Relaxed crystal structures

Mg3Pt5 (Cmmm), relaxed in r2SCAN+rVV10:
{"group": "Cmmm", "cell": {"a": 7.57, "b": 7.938, "c": 4.039}, "sites": [["Mg", "2a", 0, 0, 0], ["Mg", "4j", 0, 0.27, 0.5], ["Pt", "2b", 0.5, 0, 0], ["Pt", "4e", 0.25, 0.25, 0], ["Pt", "4h", 0.2335, 0, 0.5]]}

ZrPt (Cmcm), relaxed in r2SCAN+rVV10:
{"group": "Cmcm", "cell": {"a": 3.422, "b": 10.366, "c": 4.274}, "sites": [["Zr", "4c", 0, 0.1412, 0.25], ["Pt", "4c", 0, 0.4079, 0.25]]}

La3Pt8Ga3 (Immm), relaxed in r2SCAN+rVV10:
{"group": "Immm", "cell": {"a": 4.329, "b": 9.809, "c": 12.834}, "sites": [["La", "2a", 0, 0, 0], ["La", "4i", 0, 0, 0.2961], ["Ga", "2d", 0.5, 0, 0.5], ["Ga", "4h", 0, 0.2395, 0.5], ["Pt", "8l", 0, 0.3601, 0.3277], ["Pt", "8l", 0, 0.2992, 0.1133]]}

Lu3Pt4 (R-3), relaxed in r2SCAN+rVV10:
{"group": "R-3", "cell": {"a": 12.801, "c": 5.623}, "sites": [["Lu", "18f", 0.0425, 0.2117, 0.2349], ["Pt", "3a", 0, 0, 0], ["Pt", "3b", 0, 0, 0.5], ["Pt", "18f", 0.0517, 0.2689, 0.7184]]}
